Relaxed structures from a DFT study of TiCl4 adsorbed on bare monoclinic HfO2(-111)

They can include metastable forms and reference structures, such as a clean host or a free molecule. Learned potentials proposed many of the starting structures, and made any amorphous part.

A slab (Cl4Hf36O72Ti), relaxed in r2SCAN+rVV10 with the first 36 atoms held:
113
Lattice="11.8704 0 0 -4.9449 11.0328 0 0 0 30" pbc="T T F"
O 7.925 3.174 5
O 2.319 6.852 5
O -3.286 10.529 5
O 10.59 0.415 5.448
O 4.985 4.093 5.448
O -0.62 7.771 5.448
O 4.385 0.5 5.553
O -1.22 4.177 5.553
O 5.045 7.855 5.553
O 8.164 0.628 5.949
Hf 9.442 2.306 5.904
O 2.559 4.306 5.949
Hf 3.837 5.984 5.904
O -3.046 7.983 5.949
Hf -1.768 9.662 5.904
O 1.771 1.988 6.135
O 8.036 5.665 6.135
O 2.431 9.343 6.135
Hf 3.791 2.556 6.16
Hf -1.815 6.234 6.16
Hf 4.451 9.911 6.16
Hf 6.25 0.095 6.445
Hf 0.579 0.316 6.425
Hf 0.645 3.773 6.445
Hf 6.844 3.994 6.425
Hf 6.91 7.45 6.445
Hf 1.239 7.671 6.425
O 5.826 2.099 6.943
O 0.221 5.776 6.943
O 6.486 9.454 6.943
O -0.571 2.208 7.154
O 5.695 5.886 7.154
O 0.089 9.564 7.154
O 8.513 3.061 7.492
O 2.908 6.738 7.492
O -2.697 10.416 7.492
O 3.739 2.909 8.125
O -1.864 6.572 8.125
O 4.393 10.25 8.134
O 6.641 0.184 8.498
O 1.035 3.862 8.499
O 7.297 7.534 8.499
O 0.225 0.266 8.733
O 6.491 3.948 8.742
O 0.889 7.621 8.728
Hf 5.489 2.029 9.05
Hf -0.117 5.697 9.027
Hf 6.143 9.388 9.029
O 4.212 0.428 9.167
O -1.393 4.106 9.191
O 4.876 7.784 9.197
Hf -0.281 2.249 9.28
Hf 5.967 5.93 9.306
Hf 0.379 9.606 9.266
Hf 8.537 3.496 9.477
Hf 2.933 7.226 9.489
Hf -2.67 10.902 9.498
O 9.651 1.666 9.565
O 4.043 5.356 9.604
O -1.562 9.03 9.568
Hf 2.779 3.743 9.746
Hf -2.825 7.461 9.716
Hf 8.361 0.092 9.761
O 1.756 1.839 10.042
O 8.052 5.501 10.023
O 2.421 9.2 10.041
O 7.23 1.924 10.288
O 1.627 5.611 10.277
O -3.993 9.274 10.272
O 4.465 2.832 10.632
O -1.081 6.568 10.627
O 5.173 10.234 10.648
O -0.249 2.752 11.287
O 6.057 6.447 11.336
O 0.4 10.115 11.266
O 8.855 3.575 11.614
O 3.266 7.287 11.621
O -2.381 10.902 11.6
O 8.015 0.039 11.844
O 2.42 3.677 11.847
O -3.174 7.349 11.799
Hf 7.802 5.373 12.142
Hf 1.416 1.771 12.337
O 6.425 3.853 12.327
Hf 2.009 5.686 12.307
Hf 2.058 9.186 12.332
Hf -3.598 9.337 12.327
Hf 7.614 2.04 12.423
O 0.233 0.084 12.609
Hf 4.454 3.23 12.636
Hf -1.111 6.928 12.591
O 0.903 7.486 12.56
Hf 5.146 10.596 12.609
O 5.705 1.498 12.841
Hf -1.162 3.467 12.907
O 0.13 5.169 12.881
Hf 4.971 7.212 12.878
O 6.391 8.761 12.927
Hf -0.538 10.854 12.861
O 9.591 1.545 13.116
O 3.926 5.31 13.087
O -2.297 5.397 13.237
O -1.731 8.948 13.205
O 3.255 1.639 13.29
O 3.929 9.065 13.277
O 0.356 2.587 13.778
O 0.976 9.966 13.763
O 6.749 6.085 13.852
Cl 7.943 3.328 14.848
Ti 6.338 5.233 15.32
Cl 4.775 3.531 15.394
Cl 4.674 6.928 15.572
Cl 7.538 5.829 17.049

A slab (Cl4Hf36O72Ti), relaxed in r2SCAN+rVV10 with the first 36 atoms held:
113
Lattice="11.8704 0 0 -4.9449 11.0328 0 0 0 30" pbc="T T F"
O 7.925 3.174 5
O 2.319 6.852 5
O -3.286 10.529 5
O 10.59 0.415 5.448
O 4.985 4.093 5.448
O -0.62 7.771 5.448
O 4.385 0.5 5.553
O -1.22 4.177 5.553
O 5.045 7.855 5.553
O 8.164 0.628 5.949
Hf 9.442 2.306 5.904
O 2.559 4.306 5.949
Hf 3.837 5.984 5.904
O -3.046 7.983 5.949
Hf -1.768 9.662 5.904
O 1.771 1.988 6.135
O 8.036 5.665 6.135
O 2.431 9.343 6.135
Hf 3.791 2.556 6.16
Hf -1.815 6.234 6.16
Hf 4.451 9.911 6.16
Hf 6.25 0.095 6.445
Hf 0.579 0.316 6.425
Hf 0.645 3.773 6.445
Hf 6.844 3.994 6.425
Hf 6.91 7.45 6.445
Hf 1.239 7.671 6.425
O 5.826 2.099 6.943
O 0.221 5.776 6.943
O 6.486 9.454 6.943
O -0.571 2.208 7.154
O 5.695 5.886 7.154
O 0.089 9.564 7.154
O 8.513 3.061 7.492
O 2.908 6.738 7.492
O -2.697 10.416 7.492
O 3.741 2.894 8.126
O -1.873 6.572 8.134
O 4.399 10.263 8.126
O 6.64 0.184 8.499
O 1.031 3.856 8.5
O 7.301 7.538 8.499
O 0.225 0.27 8.742
O 6.494 3.943 8.729
O 0.884 7.621 8.733
Hf 5.487 2.019 9.028
Hf -0.122 5.71 9.03
Hf 6.149 9.383 9.05
O 4.212 0.429 9.191
O -1.389 4.106 9.198
O 4.871 7.783 9.168
Hf -0.299 2.252 9.307
Hf 5.984 5.928 9.267
Hf 0.379 9.604 9.281
Hf 8.537 3.548 9.49
Hf 2.935 7.223 9.498
Hf -2.674 10.851 9.478
O 9.648 1.678 9.604
O 4.043 5.352 9.568
O -1.56 9.021 9.566
Hf 8.384 0.065 9.747
Hf 2.779 3.783 9.717
Hf -2.849 7.447 9.762
O 1.786 1.823 10.024
O 8.025 5.522 10.042
O 2.416 9.193 10.042
O 7.231 1.933 10.278
O 1.612 5.596 10.272
O -3.981 9.278 10.289
O 4.523 2.889 10.627
O -1.093 6.556 10.648
O 5.125 10.186 10.633
O -0.209 2.768 11.338
O 6.004 6.436 11.267
O 0.409 10.106 11.287
O 8.87 3.608 11.622
O 3.223 7.224 11.6
O -2.357 10.93 11.615
O 2.431 3.671 11.8
O -3.196 7.393 11.844
O 3.079 11.031 11.847
Hf 1.535 1.694 12.144
O 0.158 0.175 12.329
Hf 7.613 2.007 12.308
Hf 7.662 5.507 12.333
Hf 2.006 5.659 12.328
Hf 2.075 9.125 12.337
Hf -3.598 9.394 12.423
Hf 4.493 3.25 12.591
O 6.507 3.808 12.561
Hf -1.121 6.917 12.61
O 0.893 7.438 12.611
Hf 5.113 10.584 12.636
O 6.364 8.852 12.842
O 5.734 1.491 12.882
Hf -1.296 3.534 12.88
O 0.124 5.083 12.928
Hf 5.066 7.175 12.862
Hf -0.503 10.822 12.908
O 9.53 1.631 13.088
O -1.62 8.9 13.118
O 3.307 1.718 13.239
O 3.873 5.269 13.206
O -2.337 5.386 13.278
O 3.914 8.993 13.291
O 6.58 6.287 13.764
O 1.015 9.941 13.779
O 0.482 2.406 13.855
Cl -3.27 10.684 14.849
Ti 0.068 1.552 15.322
Cl 5.431 10.882 15.395
Cl 10.273 3.246 15.571
Cl 1.253 2.139 17.064

A slab (Cl4Hf36O72Ti), relaxed in r2SCAN+rVV10 with the first 36 atoms held:
113
Lattice="11.8704 0 0 -4.9449 11.0328 0 0 0 30" pbc="T T F"
O 7.925 3.174 5
O 2.319 6.852 5
O -3.286 10.529 5
O 10.59 0.415 5.448
O 4.985 4.093 5.448
O -0.62 7.771 5.448
O 4.385 0.5 5.553
O -1.22 4.177 5.553
O 5.045 7.855 5.553
O 8.164 0.628 5.949
Hf 9.442 2.306 5.904
O 2.559 4.306 5.949
Hf 3.837 5.984 5.904
O -3.046 7.983 5.949
Hf -1.768 9.662 5.904
O 1.771 1.988 6.135
O 8.036 5.665 6.135
O 2.431 9.343 6.135
Hf 3.791 2.556 6.16
Hf -1.815 6.234 6.16
Hf 4.451 9.911 6.16
Hf 6.25 0.095 6.445
Hf 0.579 0.316 6.425
Hf 0.645 3.773 6.445
Hf 6.844 3.994 6.425
Hf 6.91 7.45 6.445
Hf 1.239 7.671 6.425
O 5.826 2.099 6.943
O 0.221 5.776 6.943
O 6.486 9.454 6.943
O -0.571 2.208 7.154
O 5.695 5.886 7.154
O 0.089 9.564 7.154
O 8.513 3.061 7.492
O 2.908 6.738 7.492
O -2.697 10.416 7.492
O 3.732 2.892 8.133
O -1.878 6.566 8.127
O 4.4 10.251 8.128
O 6.633 0.182 8.501
O 1.029 3.85 8.498
O 7.304 7.54 8.5
O 0.223 0.259 8.729
O 6.493 3.936 8.736
O 0.886 7.622 8.73
Hf -0.113 5.701 9.025
Hf 6.157 9.375 9.045
Hf 5.466 2.029 9.053
O 4.216 0.42 9.216
O -1.389 4.099 9.224
O 4.877 7.784 9.178
Hf -0.305 2.237 9.253
Hf 5.992 5.923 9.268
Hf 0.377 9.598 9.288
Hf 8.529 3.527 9.494
Hf 2.934 7.213 9.493
Hf -2.667 10.85 9.485
O 9.63 1.661 9.555
O 4.057 5.356 9.571
O -1.566 9.029 9.559
Hf 8.365 0.068 9.735
Hf 2.793 3.787 9.748
Hf -2.851 7.447 9.765
O 1.756 1.827 10.016
O 8.041 5.5 10.048
O 2.427 9.191 10.036
O 7.21 1.913 10.302
O 1.632 5.602 10.262
O -3.969 9.295 10.305
O -1.102 6.586 10.592
O 5.139 10.206 10.634
O 4.504 2.884 10.658
O -0.298 2.622 11.305
O 6.048 6.462 11.251
O 0.424 10.031 11.317
O 8.848 3.519 11.623
O 3.2 7.261 11.61
O -2.337 11.002 11.656
O 2.416 3.662 11.826
O 3.078 11.027 11.844
O -3.203 7.347 11.858
Hf 1.43 1.694 12.114
Hf 7.676 5.485 12.344
Hf 2.102 9.076 12.317
O 0.158 0.171 12.434
Hf 7.552 1.966 12.35
Hf 2.013 5.666 12.372
Hf -3.548 9.386 12.463
O 6.497 3.781 12.564
O 0.033 5.017 12.56
Hf -1.115 6.821 12.554
Hf 5.125 10.577 12.596
Hf 4.504 3.299 12.692
O 0.897 7.394 12.667
Hf -1.283 3.466 12.816
Hf 5.1 7.18 12.84
O 5.59 1.449 12.856
O -1.512 8.805 12.926
O 6.39 8.869 12.85
O 4.001 5.312 13.009
Hf -0.492 10.668 12.979
O 9.474 1.607 13.248
O -2.337 5.291 13.323
O 3.95 9.02 13.3
O 2.993 1.887 13.522
O 6.601 6.284 13.754
O 1.062 9.884 13.804
O 0.52 2.638 13.868
Cl -2.925 10.372 14.734
Ti 2.037 2.796 14.888
Cl 1.703 5.127 15.024
Cl 4.419 3.38 15.353
Cl 1.541 2.038 16.874
